Relaxed surfaces of Ag2ZrTeO6 (R-3)

Miller indices refer to the conventional cell with roughly a = 5.6 Å, c = 14.0 Å. A slab's termination, or an adsorbate's site, needn't be the most stable one. Unless it was free, the lattice is the bulk crystal's, which may come from another functional.

A (11-23) slab with H added as an adsorbate (Ag16HO48Te8Zr8, net moment 1 μB), relaxed in r2SCAN with the first 51 atoms held:
81
Lattice="9.6184 0 0 -3.2061 10.7555 0 0 0 24.5115" pbc="T T F"
Te 6.499 4.899 6.44
O 6.577 6.745 6.833
O 8.446 1.722 6.864
Ag 1.633 9.28 6.944
Ag 3.296 3.652 6.95
O 4.302 1.388 7.1
O 8.182 4.534 7.125
O 2.982 6.92 7.142
Ag 6.425 1.271 7.17
O 6.372 9.22 7.189
Ag 4.747 8.023 7.319
Zr 0.033 2.961 7.607
O 1.354 4.714 7.565
O 0.231 7.203 7.65
O 1.715 1.791 7.726
Zr -1.564 8.301 7.699
O -0.479 9.994 7.68
O 5.356 4.395 7.805
O 3.664 9.666 7.804
Te 1.747 6.342 8.503
Te 3.217 0.918 8.578
Ag 9.353 0.091 8.661
Ag 8.016 5.337 9.325
O 4.679 0.007 9.485
O 3.696 2.571 9.499
O -0.412 2.826 9.535
O 3.152 5.418 9.475
O 2.113 7.929 9.553
O -1.977 8.079 9.587
Zr 3.245 9.671 9.909
O 2.046 0.444 10.041
Zr 4.799 4.285 9.967
O 0.541 5.822 10.02
O 7.576 0.677 10.129
O 6.557 3.186 10.099
O 4.972 8.545 10.133
O 5.972 6.029 10.2
Ag 1.68 3.368 10.46
Ag 0.097 8.739 10.486
Te 8.02 2.33 10.969
Te 6.408 7.705 11.043
Ag 4.712 1.296 11.526
Ag 3.129 6.667 11.551
O -1.163 4.006 11.811
O -0.163 1.49 11.878
O -1.747 6.849 11.913
O -2.767 9.358 11.883
O 4.268 4.213 11.992
Zr 0.01 5.75 12.044
O 2.764 9.591 11.97
Zr 1.565 0.364 12.103
O 6.801 1.943 12.432
O 2.698 2.116 12.451
O 1.679 4.642 12.541
O 5.223 7.244 12.504
O 1.135 7.451 12.516
O 0.134 9.998 12.478
Ag 6.408 4.681 12.745
Ag 4.912 10.136 12.996
Te 1.551 9.123 13.438
Te 3.077 3.693 13.508
O 1.21 0.249 14.127
O -0.56 5.548 14.209
O 5.198 0.043 14.33
Zr 6.398 1.693 14.342
O 4.617 2.885 14.339
O 3.098 8.292 14.289
O 3.493 5.395 14.409
Zr 4.677 7.079 14.37
Ag 0.092 1.978 14.708
Ag -1.675 8.769 14.794
O 7.99 0.707 14.883
O 1.897 3.171 14.89
O 6.306 5.824 14.917
O 0.484 8.565 14.892
Ag 3.142 0.847 15.085
Ag 1.474 6.348 15.063
O 7.584 3.347 15.219
O 5.786 8.536 15.362
H 5.443 9.442 15.462
Te 7.901 5.145 15.597

A (11-23) slab with H added as an adsorbate (Ag16HO48Te8Zr8, net moment 1 μB), relaxed in r2SCAN with the first 51 atoms held:
81
Lattice="9.6184 0 0 -3.2061 10.7555 0 0 0 24.5115" pbc="T T F"
Te 6.499 4.899 6.44
O 6.577 6.745 6.833
O 8.446 1.722 6.864
Ag 1.633 9.28 6.944
Ag 3.296 3.652 6.95
O 4.302 1.388 7.1
O 8.182 4.534 7.125
O 2.982 6.92 7.142
Ag 6.425 1.271 7.17
O 6.372 9.22 7.189
Ag 4.747 8.023 7.319
Zr 0.033 2.961 7.607
O 1.354 4.714 7.565
O 0.231 7.203 7.65
O 1.715 1.791 7.726
Zr -1.564 8.301 7.699
O -0.479 9.994 7.68
O 5.356 4.395 7.805
O 3.664 9.666 7.804
Te 1.747 6.342 8.503
Te 3.217 0.918 8.578
Ag 9.353 0.091 8.661
Ag 8.016 5.337 9.325
O 4.679 0.007 9.485
O 3.696 2.571 9.499
O -0.412 2.826 9.535
O 3.152 5.418 9.475
O 2.113 7.929 9.553
O -1.977 8.079 9.587
Zr 3.245 9.671 9.909
O 2.046 0.444 10.041
Zr 4.799 4.285 9.967
O 0.541 5.822 10.02
O 7.576 0.677 10.129
O 6.557 3.186 10.099
O 4.972 8.545 10.133
O 5.972 6.029 10.2
Ag 1.68 3.368 10.46
Ag 0.097 8.739 10.486
Te 8.02 2.33 10.969
Te 6.408 7.705 11.043
Ag 4.712 1.296 11.526
Ag 3.129 6.667 11.551
O -1.163 4.006 11.811
O -0.163 1.49 11.878
O -1.747 6.849 11.913
O -2.767 9.358 11.883
O 4.268 4.213 11.992
Zr 0.01 5.75 12.044
O 2.764 9.591 11.97
Zr 1.565 0.364 12.103
O 6.798 1.957 12.438
O 2.688 2.129 12.536
O 5.221 7.219 12.483
O 1.12 7.442 12.512
O 0.137 10.014 12.47
O 1.66 4.595 12.582
Ag 6.444 4.695 12.659
Te 1.577 9.124 13.419
Ag 5.144 9.945 13.42
Te 3.128 3.726 13.478
O 1.131 0.31 14.126
O -0.573 5.535 14.213
O 5.181 0.058 14.311
Zr 6.349 1.718 14.333
O 3.072 8.265 14.288
O 4.549 2.864 14.405
Zr 4.746 7.091 14.415
O 3.39 5.32 14.513
Ag -0.075 1.931 14.776
O 6.174 5.487 14.802
O 1.849 3.102 14.937
Ag -1.668 8.627 14.914
O 0.476 8.619 14.881
O 7.857 0.695 14.985
Ag 1.441 6.439 15.048
Ag 3.079 0.566 15.074
O 7.696 3.287 15.276
O 5.928 8.224 15.312
Te 7.828 5.144 15.564
H 2.007 3.678 15.695
